Relaxed structures from a DFT study of the FeB-type TiSi(010) / 7.7 O atoms per nm² / FeB-type TiSi(010) junction

They can include metastable forms and reference structures, such as a clean host or a free molecule. Learned potentials proposed many of the starting structures, and made any amorphous part.

The stack (O5Si56Ti56), relaxed in r2SCAN under constraints:
117
Lattice="8.1992 0 0 2.1266 7.9186 0 0 0 39" pbc="T T F"
Si 6.375 0.028 6.5
Si 1.396 1.174 6.5
Ti 4.126 1.55 6.5
Ti 7.446 2.566 6.5
Si 3.339 3.987 6.5
Si 6.559 5.133 6.5
Ti 9.289 5.51 6.5
Ti 4.41 6.526 6.5
Ti 0 0 8.316
Si 2.729 0.376 8.316
Si 5.95 1.522 8.316
Ti 1.843 2.943 8.316
Ti 5.163 3.959 8.316
Si 7.892 4.336 8.316
Si 2.914 5.482 8.316
Ti 7.005 6.903 8.316
Si 6.375 0.028 10.131
Si 1.396 1.174 10.131
Ti 4.126 1.55 10.131
Ti 7.446 2.566 10.131
Si 3.339 3.987 10.131
Si 6.559 5.133 10.131
Ti 9.289 5.51 10.131
Ti 4.41 6.526 10.131
Si 5.948 1.508 11.947
Si 7.878 4.327 11.937
Si 2.923 5.476 11.947
Ti 6.991 6.904 11.95
Ti 0.011 0.006 11.964
Si 2.724 0.384 11.951
Ti 1.848 2.958 11.97
Ti 5.165 3.951 11.967
Ti 9.278 5.496 13.709
Si 1.413 1.202 13.782
Ti 4.128 1.554 13.761
Ti 7.434 2.549 13.76
Si 3.367 4.007 13.798
Si 6.545 5.133 13.766
Ti 4.369 6.556 13.771
Si 8.488 7.904 13.758
Si 5.948 1.398 15.536
Si 7.943 4.321 15.514
Ti 0.031 0.057 15.591
Si 2.741 0.442 15.608
Si 2.796 5.47 15.581
Ti 1.912 2.939 15.663
Ti 5.198 4.103 15.741
Ti 6.908 6.81 15.684
O 5.881 5.682 17.006
Ti 4.217 6.584 17.281
Ti 4.149 1.649 17.43
Si 6.419 0.07 17.474
Ti 7.501 2.659 17.454
O 5.574 3.164 17.469
Ti 9.136 5.503 17.483
Si 1.491 1.19 17.614
Si 3.008 4.111 17.683
O 7.696 4.506 18.317
Ti 5.639 4.67 18.754
O 4.592 6.349 19.16
Si 5.094 0.319 19.538
Si 3.669 2.9 19.834
Si 0.534 1.729 19.895
Si 9.179 6.805 19.884
Ti 2.599 0.254 19.979
Si 6.271 2.224 19.956
Ti 3.068 5.382 20.039
Ti 8.093 4.282 20.181
O 6.431 5.185 20.5
Ti 7.116 6.688 21.723
Si 4.314 1.394 21.817
Ti 2.006 2.866 21.843
Ti 5.364 3.959 21.776
Si 9.485 5.372 21.912
Si 4.418 6.499 21.941
Ti 2.292 7.893 21.887
Si 7.506 2.461 21.973
Ti 2.777 0.337 23.717
Si 0.645 1.719 23.744
Si 3.837 2.86 23.683
Ti 7.958 4.285 23.738
Si 5.775 5.67 23.71
Si 8.959 6.837 23.685
Ti 6.078 1.355 23.769
Ti 3.045 5.308 23.75
Si 4.246 1.384 25.535
Si 7.492 2.522 25.542
Ti 2.014 2.912 25.536
Ti 5.331 3.901 25.514
Si 9.417 5.354 25.535
Si 4.452 6.483 25.537
Ti 7.166 6.86 25.521
Ti 2.294 7.864 25.521
Ti 2.763 0.331 27.352
Ti 6.083 1.348 27.352
Si 0.613 1.724 27.352
Si 3.834 2.87 27.352
Ti 7.926 4.291 27.352
Ti 3.047 5.307 27.352
Si 5.776 5.683 27.352
Si 8.997 6.829 27.352
Si 4.259 1.375 29.168
Si 7.48 2.522 29.168
Ti 2.01 2.898 29.168
Ti 5.33 3.914 29.168
Si 9.422 5.335 29.168
Si 4.443 6.481 29.168
Ti 7.173 6.857 29.168
Ti 2.294 7.873 29.168
Ti 2.763 0.331 30.983
Ti 6.083 1.348 30.983
Si 0.613 1.724 30.983
Si 3.834 2.87 30.983
Ti 7.926 4.291 30.983
Ti 3.047 5.307 30.983
Si 5.776 5.683 30.983
Si 8.997 6.829 30.983

The stack (O5Si56Ti56), relaxed in r2SCAN under constraints:
117
Lattice="8.1992 0 0 2.1266 7.9186 0 0 0 39" pbc="T T F"
Si 6.375 0.028 6.5
Si 1.396 1.174 6.5
Ti 4.126 1.55 6.5
Ti 7.446 2.566 6.5
Si 3.339 3.987 6.5
Si 6.559 5.133 6.5
Ti 9.289 5.51 6.5
Ti 4.41 6.526 6.5
Ti 0 0 8.316
Si 2.729 0.376 8.316
Si 5.95 1.522 8.316
Ti 1.843 2.943 8.316
Ti 5.163 3.959 8.316
Si 7.892 4.336 8.316
Si 2.914 5.482 8.316
Ti 7.005 6.903 8.316
Si 6.375 0.028 10.131
Si 1.396 1.174 10.131
Ti 4.126 1.55 10.131
Ti 7.446 2.566 10.131
Si 3.339 3.987 10.131
Si 6.559 5.133 10.131
Ti 9.289 5.51 10.131
Ti 4.41 6.526 10.131
Si 2.725 0.389 11.948
Si 5.945 1.512 11.946
Si 7.882 4.346 11.949
Si 2.909 5.471 11.944
Ti 1.831 2.943 11.95
Ti 5.168 3.955 11.96
Ti 7.006 6.91 11.96
Ti 2.139 7.914 11.968
Ti 7.445 2.563 13.73
Ti 4.405 6.531 13.723
Si 6.391 0.021 13.77
Si 1.399 1.169 13.797
Ti 4.114 1.544 13.763
Si 3.318 3.976 13.755
Si 6.565 5.163 13.788
Ti 9.297 5.471 13.766
Si 5.946 1.536 15.539
Si 2.681 0.327 15.648
Ti 1.874 2.925 15.634
Ti 5.147 3.934 15.554
Si 7.839 4.27 15.571
Si 3.035 5.478 15.574
Ti 7.163 6.897 15.735
Ti 10.271 7.887 15.719
O 8.784 7.191 16.974
Ti 9.263 5.36 17.279
Ti 4.239 1.721 17.479
Ti 7.338 2.577 17.474
Si 6.408 4.964 17.549
Si 3.38 4.1 17.562
Si 1.371 1.344 17.663
Si 3.443 6.742 17.826
Si 5.71 7.255 17.853
O 6.015 1.355 18.327
Ti 9.427 7.753 18.765
O 9.085 5.735 19.159
Si 5.124 5.795 19.583
Si 8.557 1.994 19.865
Si 3.563 2.955 19.86
Ti 2.388 0.436 19.959
Ti 7.908 4.451 20.011
Ti 2.71 5.406 20.003
Ti 5.823 1.667 20.222
O 8.405 7.742 20.484
O 6.367 5.412 20.659
Ti 7.928 0.12 21.777
Ti 1.755 2.996 21.833
Si 4.088 6.668 21.845
Ti 6.997 7.024 21.801
Si 3.921 1.532 21.852
Si 7.291 2.72 21.921
Ti 5.09 4.083 21.852
Si 9.229 5.454 21.983
Ti 2.498 0.471 23.703
Ti 5.807 1.536 23.715
Si 8.544 1.851 23.702
Si 3.566 3.013 23.691
Si 5.518 5.853 23.684
Si 8.724 6.983 23.723
Ti 7.683 4.445 23.778
Ti 2.805 5.459 23.753
Ti 8.108 0.099 25.521
Si 3.991 1.531 25.526
Si 7.222 2.662 25.539
Ti 1.744 3.047 25.518
Ti 5.07 4.062 25.512
Si 4.197 6.636 25.531
Ti 6.908 7.015 25.522
Si 9.17 5.494 25.55
Ti 2.503 0.482 27.35
Ti 5.823 1.498 27.35
Si 8.553 1.874 27.35
Si 3.574 3.02 27.35
Ti 7.666 4.441 27.35
Ti 2.787 5.457 27.35
Si 5.516 5.834 27.35
Si 8.737 6.98 27.35
Ti 8.106 0.105 29.166
Si 3.999 1.526 29.166
Si 7.219 2.672 29.166
Ti 1.75 3.048 29.166
Ti 5.07 4.064 29.166
Si 9.162 5.485 29.166
Si 4.183 6.631 29.166
Ti 6.913 7.008 29.166
Ti 2.503 0.482 30.981
Ti 5.823 1.498 30.981
Si 8.553 1.874 30.981
Si 3.574 3.02 30.981
Ti 7.666 4.441 30.981
Ti 2.787 5.457 30.981
Si 5.516 5.834 30.981
Si 8.737 6.98 30.981

The stack (O5Si56Ti56), relaxed in r2SCAN under constraints:
117
Lattice="8.1992 0 0 2.1266 7.9186 0 0 0 39" pbc="T T F"
Si 6.375 0.028 6.5
Si 1.396 1.174 6.5
Ti 4.126 1.55 6.5
Ti 7.446 2.566 6.5
Si 3.339 3.987 6.5
Si 6.559 5.133 6.5
Ti 9.289 5.51 6.5
Ti 4.41 6.526 6.5
Ti 0 0 8.316
Si 2.729 0.376 8.316
Si 5.95 1.522 8.316
Ti 1.843 2.943 8.316
Ti 5.163 3.959 8.316
Si 7.892 4.336 8.316
Si 2.914 5.482 8.316
Ti 7.005 6.903 8.316
Si 6.375 0.028 10.131
Si 1.396 1.174 10.131
Ti 4.126 1.55 10.131
Ti 7.446 2.566 10.131
Si 3.339 3.987 10.131
Si 6.559 5.133 10.131
Ti 9.289 5.51 10.131
Ti 4.41 6.526 10.131
Si 5.953 1.507 11.948
Si 7.879 4.332 11.935
Si 2.923 5.476 11.945
Ti 0.008 0.004 11.962
Si 2.724 0.384 11.951
Ti 1.849 2.957 11.974
Ti 5.168 3.947 11.953
Ti 6.992 6.902 11.964
Ti 7.448 2.561 13.743
Ti 9.276 5.498 13.707
Si 1.4 1.185 13.778
Ti 4.131 1.556 13.758
Si 3.389 4.011 13.791
Si 6.535 5.109 13.77
Ti 4.373 6.55 13.764
Si 8.5 7.917 13.772
Si 5.973 1.453 15.539
Si 7.951 4.341 15.536
Si 2.743 0.447 15.583
Ti 1.898 2.958 15.58
Si 2.794 5.469 15.567
Ti 6.888 6.807 15.649
Ti 8.214 0.069 15.673
Ti 5.213 4.076 15.794
O 5.862 5.693 16.977
Ti 4.16 6.626 17.276
Ti 4.193 1.685 17.434
Ti 7.565 2.654 17.429
Si 6.138 0.028 17.483
Ti 9.197 5.574 17.543
Si 1.673 1.363 17.568
Si 3.016 4.09 17.63
O 5.65 3.13 17.652
O 7.654 4.501 18.308
Si 2.204 7.817 18.524
Ti 5.702 4.773 18.685
O 4.676 6.313 19.145
Si 4.952 0.533 19.587
Si 0.51 1.883 19.841
Ti 2.482 0.237 19.895
Si 3.743 2.896 19.851
Ti 2.99 5.457 19.908
Si 8.883 6.747 19.964
Ti 8.09 4.276 20.174
O 6.374 5.088 20.481
Ti 7.019 6.73 21.673
Si 4.248 1.439 21.773
Si 7.355 2.407 21.789
Ti 1.973 2.866 21.798
Ti 5.3 3.991 21.777
Ti 2.228 7.892 21.763
Si 9.47 5.364 21.892
Si 4.346 6.502 21.879
Ti 2.7 0.371 23.635
Si 0.531 1.75 23.627
Si 3.766 2.894 23.642
Si 8.891 6.866 23.616
Ti 6.002 1.386 23.689
Ti 7.896 4.294 23.658
Ti 2.996 5.337 23.71
Si 5.711 5.702 23.661
Ti 2.222 7.897 25.445
Si 4.176 1.407 25.468
Si 7.422 2.545 25.469
Ti 1.933 2.929 25.462
Ti 5.266 3.929 25.455
Si 9.343 5.378 25.468
Si 4.387 6.523 25.477
Ti 7.099 6.887 25.46
Ti 2.692 0.359 27.285
Ti 6.012 1.375 27.285
Si 0.542 1.752 27.285
Si 3.763 2.898 27.285
Ti 7.855 4.319 27.285
Ti 2.976 5.335 27.285
Si 5.705 5.711 27.285
Si 8.926 6.857 27.285
Si 4.188 1.403 29.1
Si 7.408 2.55 29.1
Ti 1.939 2.926 29.1
Ti 5.259 3.942 29.1
Si 9.351 5.363 29.1
Si 4.372 6.509 29.1
Ti 7.101 6.885 29.1
Ti 2.223 7.901 29.1
Ti 2.692 0.359 30.916
Ti 6.012 1.375 30.916
Si 0.542 1.752 30.916
Si 3.763 2.898 30.916
Ti 7.855 4.319 30.916
Ti 2.976 5.335 30.916
Si 5.705 5.711 30.916
Si 8.926 6.857 30.916

The stack (O5Si56Ti56), relaxed in r2SCAN under constraints:
117
Lattice="8.1992 0 0 2.1266 7.9186 0 0 0 39" pbc="T T F"
Si 6.375 0.028 6.5
Si 1.396 1.174 6.5
Ti 4.126 1.55 6.5
Ti 7.446 2.566 6.5
Si 3.339 3.987 6.5
Si 6.559 5.133 6.5
Ti 9.289 5.51 6.5
Ti 4.41 6.526 6.5
Ti 0 0 8.316
Si 2.729 0.376 8.316
Si 5.95 1.522 8.316
Ti 1.843 2.943 8.316
Ti 5.163 3.959 8.316
Si 7.892 4.336 8.316
Si 2.914 5.482 8.316
Ti 7.005 6.903 8.316
Si 6.375 0.028 10.131
Si 1.396 1.174 10.131
Ti 4.126 1.55 10.131
Ti 7.446 2.566 10.131
Si 3.339 3.987 10.131
Si 6.559 5.133 10.131
Ti 9.289 5.51 10.131
Ti 4.41 6.526 10.131
Si 2.733 0.383 11.948
Ti 1.839 2.948 11.946
Si 7.889 4.337 11.937
Si 2.908 5.48 11.941
Ti 7.003 6.912 11.946
Ti 0.006 0.007 11.98
Si 5.949 1.507 11.958
Ti 5.163 3.957 11.968
Ti 7.459 2.551 13.738
Ti 9.291 5.506 13.745
Ti 4.377 6.534 13.749
Si 6.344 0.001 13.812
Si 1.441 1.179 13.78
Ti 4.122 1.57 13.769
Si 3.315 4.007 13.763
Si 6.579 5.159 13.751
Si 7.924 4.297 15.52
Ti 0.068 0.039 15.61
Si 2.736 0.382 15.647
Si 5.941 1.541 15.575
Ti 1.868 2.925 15.597
Ti 5.155 4.089 15.562
Si 2.873 5.47 15.629
Ti 6.916 6.792 15.778
O 5.689 5.504 16.789
Ti 7.429 2.592 17.449
Si 6.549 0.144 17.486
Ti 4.21 1.703 17.489
Ti 9.079 5.47 17.518
Si 1.543 1.283 17.63
Si 2.977 3.942 17.639
Si 2.959 6.89 17.819
O 7.577 4.397 18.263
O 5.705 2.836 18.484
Ti 5.55 4.867 18.514
Si 6.843 7.387 18.703
O 4.214 6.366 18.824
Si 8.596 1.699 19.848
Si 8.985 6.83 19.837
Ti 2.576 0.269 19.903
Ti 5.943 1.457 19.885
Si 3.455 2.82 19.888
Ti 2.823 5.301 19.965
Ti 7.961 4.248 20.12
O 6.227 5.032 20.39
Ti 6.891 6.686 21.54
Si 4.075 1.376 21.745
Ti 5.16 3.952 21.703
Si 7.306 2.463 21.806
Ti 1.787 2.845 21.809
Si 9.276 5.369 21.849
Si 4.221 6.495 21.799
Ti 10.266 7.876 21.782
Ti 2.567 0.33 23.618
Ti 5.871 1.353 23.607
Si 8.598 1.698 23.625
Si 3.639 2.858 23.585
Ti 7.744 4.264 23.636
Ti 2.854 5.31 23.645
Si 5.583 5.681 23.578
Si 8.731 6.828 23.59
Si 4.053 1.376 25.421
Si 7.27 2.503 25.431
Ti 1.799 2.893 25.413
Ti 5.129 3.902 25.404
Si 9.212 5.34 25.427
Si 4.252 6.474 25.426
Ti 6.955 6.849 25.418
Ti 10.285 7.849 25.414
Ti 2.555 0.321 27.241
Ti 5.876 1.337 27.241
Si 8.605 1.713 27.241
Si 3.626 2.859 27.241
Ti 7.718 4.28 27.241
Ti 2.839 5.296 27.241
Si 5.569 5.672 27.241
Si 8.789 6.818 27.241
Si 4.051 1.365 29.057
Si 7.272 2.511 29.057
Ti 1.802 2.887 29.057
Ti 5.122 3.903 29.057
Si 9.214 5.324 29.057
Si 4.236 6.47 29.057
Ti 6.965 6.846 29.057
Ti 10.285 7.862 29.057
Ti 2.555 0.321 30.872
Ti 5.876 1.337 30.872
Si 8.605 1.713 30.872
Si 3.626 2.859 30.872
Ti 7.718 4.28 30.872
Ti 2.839 5.296 30.872
Si 5.569 5.672 30.872
Si 8.789 6.818 30.872

The stack (O5Si56Ti56), relaxed in r2SCAN under constraints:
117
Lattice="8.1992 0 0 2.1266 7.9186 0 0 0 39" pbc="T T F"
Si 6.375 0.028 6.5
Si 1.396 1.174 6.5
Ti 4.126 1.55 6.5
Ti 7.446 2.566 6.5
Si 3.339 3.987 6.5
Si 6.559 5.133 6.5
Ti 9.289 5.51 6.5
Ti 4.41 6.526 6.5
Ti 0 0 8.316
Si 2.729 0.376 8.316
Si 5.95 1.522 8.316
Ti 1.843 2.943 8.316
Ti 5.163 3.959 8.316
Si 7.892 4.336 8.316
Si 2.914 5.482 8.316
Ti 7.005 6.903 8.316
Si 6.375 0.028 10.131
Si 1.396 1.174 10.131
Ti 4.126 1.55 10.131
Ti 7.446 2.566 10.131
Si 3.339 3.987 10.131
Si 6.559 5.133 10.131
Ti 9.289 5.51 10.131
Ti 4.41 6.526 10.131
Si 2.72 0.392 11.946
Si 5.945 1.507 11.942
Ti 2.137 7.908 11.941
Ti 1.843 2.955 11.963
Ti 5.171 3.953 11.961
Si 7.877 4.336 11.951
Si 2.92 5.476 11.951
Ti 6.996 6.897 11.976
Ti 7.435 2.553 13.737
Ti 4.448 6.54 13.728
Si 1.361 1.186 13.776
Ti 4.117 1.538 13.761
Si 3.351 3.98 13.768
Si 6.567 5.124 13.803
Ti 9.286 5.444 13.765
Si 8.543 7.916 13.759
Si 5.956 1.499 15.511
Si 2.619 0.429 15.557
Ti 1.834 3.041 15.643
Ti 5.109 3.933 15.649
Si 3.058 5.518 15.56
Ti 7.071 6.929 15.623
Si 7.709 4.203 15.668
Ti 10.256 7.862 15.751
O 8.814 6.711 16.868
Si 9.373 5.123 17.086
Ti 4.187 1.473 17.419
Ti 7.325 2.229 17.531
Ti 4.518 6.546 17.454
O 6.456 7.266 17.479
Si 1.625 1.373 17.592
Si 3.359 4.076 17.603
Si 5.954 4.309 18.003
O 5.915 1.093 18.287
O 8.941 5.238 18.739
Ti 7.973 7.03 18.74
Si 2.491 7.701 18.7
Si 8.601 2.035 19.804
Si 3.474 2.934 19.802
Si 5.495 5.881 19.85
Ti 2.672 5.418 19.853
Ti 2.482 0.469 20.031
Ti 7.635 4.388 20.013
Ti 5.764 1.729 20.11
O 8.331 7.805 20.475
Ti 7.918 0.078 21.585
Ti 4.997 4.069 21.738
Ti 6.927 7.038 21.699
Si 3.929 1.553 21.818
Si 7.228 2.682 21.841
Ti 1.705 2.977 21.78
Si 9.155 5.44 21.794
Si 4.106 6.588 21.761
Ti 2.467 0.457 23.597
Ti 5.772 1.508 23.639
Si 8.497 1.809 23.599
Si 3.529 3.016 23.607
Ti 7.639 4.429 23.627
Ti 2.749 5.444 23.628
Si 5.473 5.82 23.579
Si 8.702 6.967 23.583
Ti 8.066 0.075 25.41
Si 3.946 1.512 25.424
Si 7.189 2.653 25.426
Ti 1.698 3.033 25.404
Ti 5.033 4.043 25.405
Si 9.12 5.478 25.422
Si 4.152 6.613 25.417
Ti 6.869 6.997 25.396
Ti 2.46 0.465 27.236
Ti 5.78 1.481 27.236
Si 8.51 1.857 27.236
Si 3.531 3.003 27.236
Ti 7.623 4.424 27.236
Ti 2.744 5.44 27.236
Si 5.473 5.816 27.236
Si 8.694 6.963 27.236
Ti 8.063 0.088 29.051
Si 3.956 1.509 29.051
Si 7.176 2.655 29.051
Ti 1.707 3.031 29.051
Ti 5.027 4.047 29.051
Si 9.119 5.468 29.051
Si 4.14 6.614 29.051
Ti 6.87 6.991 29.051
Ti 2.46 0.465 30.867
Ti 5.78 1.481 30.867
Si 8.51 1.857 30.867
Si 3.531 3.003 30.867
Ti 7.623 4.424 30.867
Ti 2.744 5.44 30.867
Si 5.473 5.816 30.867
Si 8.694 6.963 30.867

The stack (O5Si56Ti56), relaxed in r2SCAN under constraints:
117
Lattice="8.1992 0 0 2.1266 7.9186 0 0 0 39" pbc="T T F"
Si 6.375 0.028 6.5
Si 1.396 1.174 6.5
Ti 4.126 1.55 6.5
Ti 7.446 2.566 6.5
Si 3.339 3.987 6.5
Si 6.559 5.133 6.5
Ti 9.289 5.51 6.5
Ti 4.41 6.526 6.5
Ti 0 0 8.316
Si 2.729 0.376 8.316
Si 5.95 1.522 8.316
Ti 1.843 2.943 8.316
Ti 5.163 3.959 8.316
Si 7.892 4.336 8.316
Si 2.914 5.482 8.316
Ti 7.005 6.903 8.316
Si 6.375 0.028 10.131
Si 1.396 1.174 10.131
Ti 4.126 1.55 10.131
Ti 7.446 2.566 10.131
Si 3.339 3.987 10.131
Si 6.559 5.133 10.131
Ti 9.289 5.51 10.131
Ti 4.41 6.526 10.131
Si 2.726 0.383 11.949
Si 5.953 1.507 11.945
Ti 5.17 3.948 11.95
Si 7.879 4.337 11.937
Si 2.918 5.474 11.946
Ti 1.844 2.955 11.97
Ti 6.996 6.905 11.97
Ti 2.133 7.918 11.965
Ti 4.138 1.556 13.749
Ti 7.448 2.559 13.722
Ti 9.27 5.5 13.722
Si 6.379 0.02 13.787
Si 1.397 1.175 13.773
Si 3.392 4.001 13.787
Si 6.53 5.112 13.78
Ti 4.376 6.546 13.76
Si 7.921 4.302 15.529
Si 2.757 0.455 15.574
Si 5.984 1.5 15.575
Ti 1.865 2.953 15.563
Si 2.827 5.448 15.555
Ti 6.93 6.846 15.646
Ti 8.214 0.06 15.689
Ti 5.215 4.047 15.812
O 5.886 5.688 16.987
Ti 4.164 6.621 17.249
Ti 4.205 1.796 17.422
Ti 9.213 5.583 17.421
Si 6.097 0.083 17.548
Ti 7.482 2.578 17.467
Si 1.654 1.32 17.551
Si 2.888 4.002 17.623
O 5.596 3.432 17.886
O 7.672 4.56 18.264
Si 6.028 4.933 18.537
Si 2.218 7.699 18.55
O 4.853 6.08 19.017
Ti 2.615 0.137 19.809
Si 0.607 1.76 19.807
Ti 3.033 5.365 19.836
Si 3.714 2.667 19.851
Ti 6.077 1.14 19.962
Si 8.912 6.593 19.966
Ti 8.169 4.115 20.129
O 6.351 4.786 20.225
Si 4.187 1.136 21.703
Ti 5.321 3.752 21.668
Ti 7.069 6.516 21.692
Ti 2.265 7.738 21.679
Si 7.455 2.304 21.789
Ti 1.974 2.689 21.796
Si 9.532 5.188 21.846
Si 4.404 6.327 21.813
Ti 2.73 0.151 23.622
Ti 6.03 1.176 23.584
Si 0.569 1.526 23.595
Si 3.819 2.668 23.561
Ti 7.916 4.107 23.601
Si 5.722 5.472 23.587
Si 8.949 6.664 23.575
Ti 3.04 5.125 23.667
Si 4.227 1.198 25.409
Si 7.448 2.331 25.409
Ti 1.976 2.714 25.394
Ti 5.299 3.719 25.399
Si 9.383 5.163 25.414
Si 4.423 6.302 25.429
Ti 7.13 6.672 25.39
Ti 2.263 7.682 25.401
Ti 2.729 0.146 27.229
Ti 6.049 1.162 27.229
Si 0.579 1.538 27.229
Si 3.8 2.685 27.229
Ti 7.892 4.105 27.229
Ti 3.013 5.122 27.229
Si 5.742 5.498 27.229
Si 8.963 6.644 27.229
Si 4.225 1.19 29.044
Si 7.445 2.336 29.044
Ti 1.976 2.712 29.044
Ti 5.296 3.729 29.044
Si 9.388 5.149 29.044
Si 4.409 6.296 29.044
Ti 7.139 6.672 29.044
Ti 2.26 7.688 29.044
Ti 2.729 0.146 30.86
Ti 6.049 1.162 30.86
Si 0.579 1.538 30.86
Si 3.8 2.685 30.86
Ti 7.892 4.105 30.86
Ti 3.013 5.122 30.86
Si 5.742 5.498 30.86
Si 8.963 6.644 30.86

The stack (O5Si56Ti56), relaxed in r2SCAN under constraints:
117
Lattice="8.1992 0 0 2.1266 7.9186 0 0 0 39" pbc="T T F"
Si 6.375 0.028 6.5
Si 1.396 1.174 6.5
Ti 4.126 1.55 6.5
Ti 7.446 2.566 6.5
Si 3.339 3.987 6.5
Si 6.559 5.133 6.5
Ti 9.289 5.51 6.5
Ti 4.41 6.526 6.5
Ti 0 0 8.316
Si 2.729 0.376 8.316
Si 5.95 1.522 8.316
Ti 1.843 2.943 8.316
Ti 5.163 3.959 8.316
Si 7.892 4.336 8.316
Si 2.914 5.482 8.316
Ti 7.005 6.903 8.316
Si 6.375 0.028 10.131
Si 1.396 1.174 10.131
Ti 4.126 1.55 10.131
Ti 7.446 2.566 10.131
Si 3.339 3.987 10.131
Si 6.559 5.133 10.131
Ti 9.289 5.51 10.131
Ti 4.41 6.526 10.131
Si 2.724 0.39 11.948
Si 5.943 1.514 11.946
Si 7.882 4.346 11.948
Si 2.909 5.47 11.943
Ti 1.831 2.943 11.951
Ti 5.17 3.956 11.961
Ti 7.004 6.909 11.96
Ti 2.14 7.914 11.967
Ti 7.443 2.568 13.733
Ti 4.409 6.532 13.715
Si 6.396 0.022 13.762
Si 1.398 1.17 13.8
Ti 4.108 1.537 13.771
Si 3.326 3.977 13.755
Si 6.568 5.161 13.788
Ti 9.298 5.471 13.76
Si 5.938 1.535 15.525
Ti 1.888 2.932 15.642
Ti 5.158 3.943 15.568
Si 7.85 4.275 15.575
Si 3.033 5.484 15.562
Si 2.677 0.301 15.656
Ti 7.175 6.897 15.72
Ti 10.265 7.889 15.715
O 8.773 7.202 16.963
Ti 9.27 5.384 17.272
Ti 4.218 1.703 17.426
Ti 7.324 2.551 17.446
Si 1.369 1.345 17.643
Si 3.396 4.126 17.559
Si 6.493 4.93 17.587
Si 3.452 6.709 17.815
Si 5.675 7.187 17.837
O 5.993 1.33 18.319
Ti 9.481 7.788 18.738
O 9.108 5.769 19.151
Si 8.599 2.112 19.823
Si 3.557 3.076 19.817
Ti 2.388 0.374 19.902
Si 5.412 5.658 19.909
Ti 7.781 4.583 19.971
Ti 2.718 5.443 20.005
Ti 5.916 1.751 20.186
O 4.287 0.585 20.546
O 8.654 7.808 20.512
Ti 7.006 7.009 21.739
Ti 8.025 0.175 21.774
Ti 1.796 3.04 21.82
Si 4.189 6.631 21.831
Si 3.915 1.623 21.901
Si 7.322 2.817 21.903
Ti 5.026 4.028 21.89
Si 9.184 5.47 21.953
Ti 2.515 0.506 23.693
Ti 5.817 1.588 23.699
Si 8.562 1.907 23.692
Si 3.544 3.082 23.743
Ti 2.808 5.518 23.721
Si 5.53 5.877 23.67
Si 8.737 7.032 23.694
Ti 7.681 4.485 23.777
Ti 8.119 0.14 25.509
Si 3.999 1.566 25.521
Si 7.23 2.697 25.531
Ti 1.741 3.097 25.535
Ti 5.083 4.101 25.52
Si 9.177 5.541 25.536
Si 4.208 6.669 25.522
Ti 6.915 7.047 25.509
Ti 2.509 0.521 27.344
Ti 5.829 1.537 27.344
Si 8.559 1.914 27.344
Si 3.58 3.06 27.344
Ti 7.672 4.481 27.344
Ti 2.793 5.497 27.344
Si 5.523 5.873 27.344
Si 8.743 7.019 27.344
Ti 8.113 0.144 29.159
Si 4.005 1.565 29.159
Si 7.226 2.711 29.159
Ti 1.756 3.088 29.159
Ti 5.076 4.104 29.159
Si 9.168 5.525 29.159
Si 4.189 6.671 29.159
Ti 6.919 7.047 29.159
Ti 2.509 0.521 30.975
Ti 5.829 1.537 30.975
Si 8.559 1.914 30.975
Si 3.58 3.06 30.975
Ti 7.672 4.481 30.975
Ti 2.793 5.497 30.975
Si 5.523 5.873 30.975
Si 8.743 7.019 30.975
